Relaxed structures from a DFT study of an O vacancy near the interface of amorphous HfO2 on monolayer WS2

They can include metastable forms and reference structures, such as a clean host or a free molecule. Learned potentials proposed many of the starting structures, and made any amorphous part.

A reaction's end (H9Hf46O95S32W16, charge +1), relaxed in HSE06+D3(BJ):
198
Lattice="12.6808 0 0 0 10.9819 0 0 0 19.6542" pbc="T T T"
S 1.34 1.338 1.536
S 4.497 1.342 1.538
S 7.666 1.338 1.518
S 10.858 1.343 1.545
S 6.08 4.079 1.525
S 9.274 4.071 1.525
S 12.446 4.073 1.531
S 1.347 6.823 1.524
S 7.669 6.828 1.511
S 10.858 6.815 1.502
S 2.933 9.586 1.527
S 6.083 9.582 1.54
S 9.267 9.591 1.532
S 12.454 9.584 1.501
S 2.918 4.077 1.556
S 4.487 6.842 1.553
W 10.87 8.651 3.042
W 2.917 0.425 3.092
W 6.088 0.426 3.085
W 9.253 0.432 3.072
W 12.442 0.411 3.082
W 1.337 3.161 3.102
W 4.508 3.168 3.094
W 7.674 3.17 3.065
W 10.856 3.177 3.088
W 2.921 5.912 3.094
W 6.092 5.915 3.073
W 9.259 5.915 3.055
W 12.441 5.911 3.07
W 1.346 8.656 3.064
W 4.508 8.668 3.092
W 7.669 8.654 3.065
S 1.324 1.323 4.638
S 4.505 1.337 4.644
S 7.67 1.348 4.627
S 10.835 1.333 4.627
S 6.103 4.091 4.625
S 9.255 4.095 4.62
S 12.436 4.098 4.64
S 1.338 6.833 4.629
S 4.518 6.83 4.632
S 7.681 6.83 4.613
S 10.84 6.829 4.595
S 9.274 9.549 4.575
S 12.444 9.549 4.6
S 2.915 9.569 4.634
S 6.102 9.574 4.64
S 2.929 4.084 4.653
H 9.005 10.02 6.692
H 11.361 7.296 6.94
H 8.978 3.39 7.134
O 11.873 10.596 7.268
O 2.326 1.944 7.367
H 6.315 5.399 7.417
O 12.193 7.413 7.408
O 9.117 10.702 7.359
Hf 10.681 1.115 7.53
O 12.04 2.483 7.488
O 6.697 6.275 7.559
O 3.627 6.609 7.583
O 5.309 3.844 7.811
O 1.643 4.64 7.787
O 4.329 9.71 7.807
O 8.905 2.806 7.902
O 1.905 9.713 7.959
O 5.151 1.069 8.248
Hf 3.107 0.411 8.269
Hf 3.619 4.79 8.275
Hf 12.641 9.241 8.419
Hf 0.956 2.738 8.515
O 11.113 4.922 8.469
O 7.55 8.931 8.514
Hf 6.629 2.588 8.642
Hf 0.164 5.794 8.655
Hf 3.263 8.179 8.663
Hf 5.982 10.188 8.832
O 1.303 7.503 9.124
O 7.482 0.658 9.235
Hf 7.19 6.996 9.276
O 10.417 0.691 9.43
O 9.115 6.395 9.443
O 10.708 8.81 9.421
Hf 9.088 10.01 9.423
O 7.454 4.398 9.569
O 5.271 8.02 9.583
O 3.236 3.095 9.726
Hf 9.601 4.379 9.664
H 4.021 2.535 9.841
O 0.796 4.184 10.112
O 3.594 5.585 10.158
O 3.114 0.19 10.265
O 0.453 9.754 10.339
O 5.917 2.528 10.491
O 12.205 6.517 10.494
O 11.14 3.196 10.615
O 3.057 8.311 10.792
O 5.76 10.557 10.751
O 8.454 8.516 10.874
O 8.548 2.648 10.969
Hf 10.21 7.333 10.967
O 6.467 6.212 11.1
Hf 1.135 0.581 11.168
Hf 0.865 7.971 11.228
Hf 10.295 1.561 11.307
Hf 4.594 6.952 11.347
O 8.849 10.918 11.312
Hf 7.076 1.052 11.418
O 10.243 5.327 11.422
Hf 2.798 4.088 11.562
Hf 6.792 4.158 11.569
Hf 12.18 4.682 11.716
Hf 3.996 10.194 11.828
O 1.793 2.324 12.142
O 1.462 5.557 12.053
O 11.633 8.277 12.129
O 12.031 0.785 12.182
O 4.829 4.326 12.269
O 5.197 8.613 12.481
O 2.061 10.302 12.488
Hf 8.267 9.315 12.778
O 4.56 0.647 12.992
O 6.848 2.451 13.005
O 8.144 4.705 13.035
O 9.289 7.416 13.015
O 1.509 7.947 13.075
O 3.748 6.579 13.209
O 7.124 10.891 13.173
O 9.797 1.732 13.278
O 12.308 3.61 13.418
O 9.954 9.863 13.532
O 2.751 4.088 13.694
O 12.172 6.191 13.709
Hf 11.167 0.411 14.148
Hf 1.761 6.145 14.069
Hf 11.053 7.993 14.086
Hf 1.327 2.621 14.198
O 6.011 6.015 14.223
Hf 8.531 3.054 14.281
Hf 5.877 0.926 14.429
Hf 8.056 6.319 14.416
Hf 5.04 7.826 14.357
O 7.194 8.348 14.402
Hf 1.605 9.516 14.408
Hf 4.62 4.551 14.473
O 12.251 9.652 14.533
O 1.733 0.587 14.705
O 3.539 9.118 14.874
O 4.775 2.554 15.118
Hf 11.554 4.823 15.231
O 9.997 6.223 15.173
O 12.445 1.783 15.369
O 0.93 4.598 15.367
O 1.3 7.603 15.418
O 7.509 1.826 15.511
O 10.18 3.304 15.458
O 7.816 4.57 15.515
O 3.395 5.848 15.53
O 5.7 10.314 15.634
O 10.184 0.579 15.82
O 9.982 8.743 15.891
O 2.262 2.638 16.136
O 5.234 7.845 16.394
O 11.98 6.541 16.515
O 7.846 6.98 16.492
O 5.281 4.551 16.597
Hf 7.056 8.941 16.613
O 1.641 9.713 16.682
Hf 1.289 0.759 16.757
Hf 3.88 9.539 16.878
Hf 11.222 2.111 17.06
Hf 4.239 2.502 17.097
Hf 10.168 7.154 17.148
O 8.079 10.562 17.14
O 11.821 4.092 17.192
O 3.346 0.576 17.314
Hf 1.224 4.021 17.334
Hf 7.205 5.108 17.339
Hf 0.817 7.762 17.303
O 12.064 0.166 17.434
Hf 10.259 10.22 17.366
Hf 7.75 1.593 17.484
Hf 3.796 6.02 17.49
O 3.053 7.947 17.836
O 5.809 1.601 17.901
O 1.633 5.955 17.899
O 0.558 2.243 18.041
O 11.604 8.503 17.972
O 7.827 3.468 18.13
O 3.256 4.028 18.069
O 5.639 9.542 18.145
O 9.734 1.301 18.198
O 9.153 5.697 18.253
O 8.956 8.566 18.267
O 5.674 6.087 18.538
H 5.807 10.436 18.469
H 9.523 4.915 18.669
H 5.843 6.801 19.156
H 8.854 8.468 19.215
